Relaxed crystal structures

Cs4Au6S5 (P31m), relaxed in PBE:
{"group": "P31m", "cell": {"a": 10.638, "c": 5.552}, "sites": [["Cs", "1a", 0, 0, 0], ["Cs", "3c", 0.4189, 0, 0.2838], ["Au", "6d", 0.171, 0.7179, 0.758], ["S", "2b", "1/3", "2/3", 0.9578], ["S", "3c", 0.754, 0, 0.5595]]}

Cs3AuTe (R-3), relaxed in PBE:
{"group": "R-3", "cell": {"a": 9.57, "c": 24.486}, "sites": [["Au", "6c", 0, 0, 0.3552], ["Te", "6c", 0, 0, 0.1454], ["Cs", "18f", 0.293, 0.0038, 0.2491]]}

Cs3AuSe (Pnma), relaxed in PBE:
{"group": "Pbnm", "cell": {"a": 9.065, "b": 9.532, "c": 12.955}, "sites": [["Se", "4b", 0.5, 0, 0], ["Au", "4c", 0.9699, 0.0769, 0.25], ["Cs", "4c", 0.1451, 0.4285, 0.25], ["Cs", "8d", 0.6936, 0.3038, 0.0776]]}

Cs3AuTe (P4/nmm), relaxed in PBE:
{"group": "P4/nmm", "origin": 2, "cell": {"a": 6.288, "c": 13.545}, "sites": [["Cs", "2a", 0.75, 0.25, 0], ["Cs", "4f", 0.75, 0.25, 0.3394], ["Te", "2c", 0.25, 0.25, 0.1681], ["Au", "2c", 0.25, 0.25, 0.519]]}

Cs5Au2Bi (R-3m), relaxed in PBE:
{"group": "R-3m", "cell": {"a": 6.478, "c": 37.848}, "sites": [["Bi", "3a", 0, 0, 0], ["Cs", "6c", 0, 0, 0.1004], ["Au", "6c", 0, 0, 0.2012], ["Cs", "6c", 0, 0, 0.3031], ["Cs", "3b", 0, 0, 0.5]]}

Cs5Au2Bi (C2/m), no spin, relaxed in PBE:
{"group": "I2/m", "cell": {"a": 14.136, "b": 8.976, "c": 14.493, "beta": 88.68}, "sites": [["Au", "2a", 0, 0, 0], ["Au", "2b", 0, 0.5, 0], ["Au", "4i", 0.1942, 0, 0.3845], ["Bi", "4i", 0.5987, 0, 0.193], ["Cs", "8j", 0.0936, 0.2602, 0.1889], ["Cs", "8j", 0.8031, 0.2611, 0.1005], ["Cs", "4h", 0.5, 0.2489, 0]]}

Cs13Au4Bi3 (R3), relaxed in PBE:
{"group": "R3", "cell": {"a": 16.756, "c": 15.716}, "sites": [["Au", "3a", 0, 0, 0.988], ["Au", "9b", 0.9457, 0.7407, 0.3345], ["Bi", "9b", 0.0542, 0.2488, 0.6568], ["Cs", "3a", 0, 0, 0.7333], ["Cs", "9b", 0.9495, 0.7745, 0.0894], ["Cs", "9b", 0.9527, 0.761, 0.5816], ["Cs", "9b", 0.0458, 0.2303, 0.9022], ["Cs", "9b", 0.0427, 0.2325, 0.4058]]}

Cs5Au2Bi (C2/m), relaxed in PBE:
{"group": "C2/m", "cell": {"a": 19.916, "b": 9.163, "c": 11.899, "beta": 104.38}, "sites": [["Bi", "4i", 0.1642, 0, 0.1041], ["Au", "4i", 0.4897, 0, 0.2377], ["Au", "4i", 0.7934, 0, 0.4002], ["Cs", "4g", 0, 0.2455, 0], ["Cs", "8j", 0.8281, 0.2494, 0.1723], ["Cs", "8j", 0.1428, 0.2513, 0.3541]]}

Cs5Au2Bi (C2/m), relaxed in PBE:
{"group": "C2/m", "cell": {"a": 11.126, "b": 19.424, "c": 10.585, "beta": 113.14}, "sites": [["Bi", "4g", 0, 0.337, 0], ["Au", "2a", 0, 0, 0], ["Au", "2d", 0, 0.5, 0.5], ["Au", "4h", 0, 0.2064, 0.5], ["Cs", "8j", 0.1539, 0.3525, 0.3953], ["Cs", "4i", 0.3564, 0, 0.1133], ["Cs", "8j", 0.3885, 0.3304, 0.1309]]}

Cs6Au3Bi (C2/m), relaxed in PBE:
{"group": "C2/m", "cell": {"a": 20.492, "b": 6.634, "c": 10.266, "beta": 100.91}, "sites": [["Bi", "2a", 0, 0, 0], ["Au", "4i", 0.7484, 0, 0.206], ["Au", "2d", 0, 0.5, 0.5], ["Cs", "4i", 0.5654, 0, 0.1952], ["Cs", "4i", 0.1955, 0, 0.1106], ["Cs", "4i", 0.924, 0, 0.3186]]}

Cs5Au2Bi (Cm), relaxed in PBE:
{"group": "Im", "cell": {"a": 19.182, "b": 6.16, "c": 8.931, "beta": 91.87}, "sites": [["Bi", "2a", 0.994, 0, 0.99], ["Au", "2a", 0.3334, 0, 1.0203], ["Au", "2a", 0.6835, 0, 0.0778], ["Cs", "2a", 0.1703, 0, 0.7962], ["Cs", "2a", 0.4978, 0, 0.2334], ["Cs", "2a", 0.5555, 0, 0.7278], ["Cs", "2a", 0.8587, 0, 0.2861], ["Cs", "2a", 0.8149, 0, 0.7844]]}
